Relaxed structures: I41/amd Sn(110) on Cmcm HfTe5(010)

9 cells of Sn(110) on 2 of HfTe5(010), with [1-10] along [100]; the film is strained by −3.2% and −4.3% in the plane and +3.4% along its normal. The learned potential PET-MAD placed the film on the substrate, for up to three pairs of terminations. DFT then relaxed up to 6 Å on each side of the interface, with the rest of the substrate held and the rest of the film rigid, and the same atoms of each slab alone.

The interface (Hf8Sn54Te40), relaxed in r2SCAN+rVV10:
102
Lattice="-7.989 0 0 -3.9945 -13.7101 0 0 0 40.32" pbc="T T F"
Te -9.989 -11.668 7.288
Te -5.995 -11.668 7.288
Te -9.994 -8.912 7.278
Te -5.999 -8.912 7.278
Te -7.989 -3.416 8.616
Te -3.995 -3.416 8.616
Hf -7.995 -10.28 8.969
Hf -4 -10.28 8.969
Te -5.997 -5.984 9.312
Te -2.003 -5.984 9.312
Te -6 -0.87 9.314
Te -2.005 -0.87 9.314
Te -7.992 -12.823 10.511
Te -3.997 -12.823 10.511
Te -7.997 -7.738 10.509
Te -4.002 -7.738 10.509
Hf -5.99 -3.427 10.822
Hf -1.995 -3.427 10.822
Te -9.991 -10.268 11.161
Te -5.996 -10.268 11.161
Te -7.989 -4.807 12.504
Te -3.994 -4.807 12.504
Te -7.989 -2.048 12.504
Te -3.994 -2.048 12.504
Te -7.989 -11.662 14.611
Te -3.994 -11.662 14.611
Te -7.989 -8.903 14.611
Te -3.994 -8.903 14.611
Te -5.996 -3.416 15.854
Te -2.011 -3.422 15.853
Hf -9.987 -10.28 16.277
Hf -5.992 -10.281 16.278
Te -7.955 -5.982 16.55
Te -3.955 -5.977 16.565
Te -8.032 -0.867 16.557
Te -4.046 -0.869 16.57
Te -9.951 -12.796 17.821
Te -5.955 -12.804 17.814
Te -10.028 -7.758 17.813
Te -6.036 -7.757 17.809
Hf -8 -3.426 18.008
Hf -4.007 -3.424 18.025
Te -7.991 -10.276 18.499
Te -3.995 -10.274 18.498
Te -6.01 -4.823 19.689
Te -1.993 -4.804 19.695
Te -6.016 -2.048 19.708
Te -2.002 -2.032 19.682
Sn -4.029 -12.6 22.43
Sn -8.038 -7.979 22.424
Sn -8.041 -11.046 22.467
Sn -4.064 -9.548 22.467
Sn -3.998 -6.493 22.481
Sn -3.999 -0.385 22.488
Sn -8.043 -4.957 22.626
Sn -8.019 -1.942 22.636
Sn -4.024 -3.445 22.732
Sn -6.152 -12.702 24.494
Sn -10.196 -11.192 24.488
Sn -6.206 -9.66 24.499
Sn -10.158 -8.15 24.483
Sn -6.152 -6.634 24.504
Sn -6.132 -0.509 24.535
Sn -2.188 -5.107 24.625
Sn -2.174 -2.021 24.641
Sn -6.177 -3.578 24.679
Sn -8.221 -12.4 26.757
Sn -4.24 -10.876 26.754
Sn -8.229 -9.357 26.759
Sn -4.225 -7.84 26.759
Sn -8.204 -6.321 26.777
Sn -4.228 -4.794 26.824
Sn -8.237 -3.259 26.814
Sn -4.24 -1.73 26.802
Sn -0.223 -0.205 26.771
Sn -10.3 -12.806 28.869
Sn -6.306 -11.282 28.869
Sn -10.3 -9.759 28.869
Sn -6.306 -8.236 28.869
Sn -2.311 -6.712 28.869
Sn -6.306 -5.189 28.869
Sn -2.311 -3.666 28.869
Sn -6.306 -2.142 28.869
Sn -2.311 -0.619 28.869
Sn -8.301 -13.58 31.058
Sn -4.307 -12.057 31.058
Sn -8.301 -10.534 31.058
Sn -4.307 -9.01 31.058
Sn -8.301 -7.487 31.058
Sn -4.307 -5.964 31.058
Sn -8.301 -4.44 31.058
Sn -4.307 -2.917 31.058
Sn -8.301 -1.393 31.058
Sn -6.306 -12.813 33.134
Sn -10.3 -11.29 33.134
Sn -6.306 -9.767 33.134
Sn -10.3 -8.243 33.134
Sn -6.306 -6.72 33.134
Sn -2.311 -5.196 33.134
Sn -6.306 -3.673 33.134
Sn -2.311 -2.15 33.134
Sn -6.306 -0.626 33.134

The strained slab of I41/amd Sn(110) alone (Sn54), relaxed in r2SCAN+rVV10:
54
Lattice="-7.989 0 0 -3.9945 -13.7101 0 0 0 24" pbc="T T F"
Sn -4.026 -12.562 6.707
Sn -8.021 -11.04 6.71
Sn -4.031 -9.515 6.71
Sn -8.023 -7.992 6.71
Sn -4.027 -6.469 6.71
Sn -8.021 -4.945 6.709
Sn -4.028 -3.422 6.709
Sn -8.024 -1.899 6.711
Sn -4.029 -0.375 6.71
Sn -6.181 -12.689 8.713
Sn -10.176 -11.167 8.714
Sn -6.184 -9.643 8.716
Sn -10.176 -8.12 8.715
Sn -6.182 -6.597 8.715
Sn -2.186 -5.072 8.714
Sn -6.181 -3.55 8.716
Sn -2.19 -2.026 8.716
Sn -6.182 -0.503 8.715
Sn -8.228 -12.404 10.964
Sn -4.233 -10.881 10.964
Sn -8.228 -9.357 10.965
Sn -4.233 -7.835 10.964
Sn -8.227 -6.311 10.964
Sn -4.233 -4.787 10.965
Sn -8.227 -3.264 10.965
Sn -4.234 -1.74 10.966
Sn -0.238 -0.217 10.965
Sn -10.311 -12.759 13.041
Sn -6.316 -11.236 13.041
Sn -10.311 -9.713 13.041
Sn -6.316 -8.189 13.041
Sn -2.322 -6.666 13.041
Sn -6.316 -5.143 13.041
Sn -2.322 -3.619 13.041
Sn -6.316 -2.096 13.041
Sn -2.322 -0.572 13.041
Sn -8.312 -13.534 15.23
Sn -4.317 -12.01 15.23
Sn -8.312 -10.487 15.23
Sn -4.317 -8.964 15.23
Sn -8.312 -7.44 15.23
Sn -4.317 -5.917 15.23
Sn -8.312 -4.394 15.23
Sn -4.317 -2.87 15.23
Sn -8.312 -1.347 15.23
Sn -6.316 -12.767 17.306
Sn -10.311 -11.243 17.306
Sn -6.316 -9.72 17.306
Sn -10.311 -8.197 17.306
Sn -6.316 -6.673 17.306
Sn -2.322 -5.15 17.306
Sn -6.316 -3.627 17.306
Sn -2.322 -2.103 17.306
Sn -6.316 -0.58 17.306
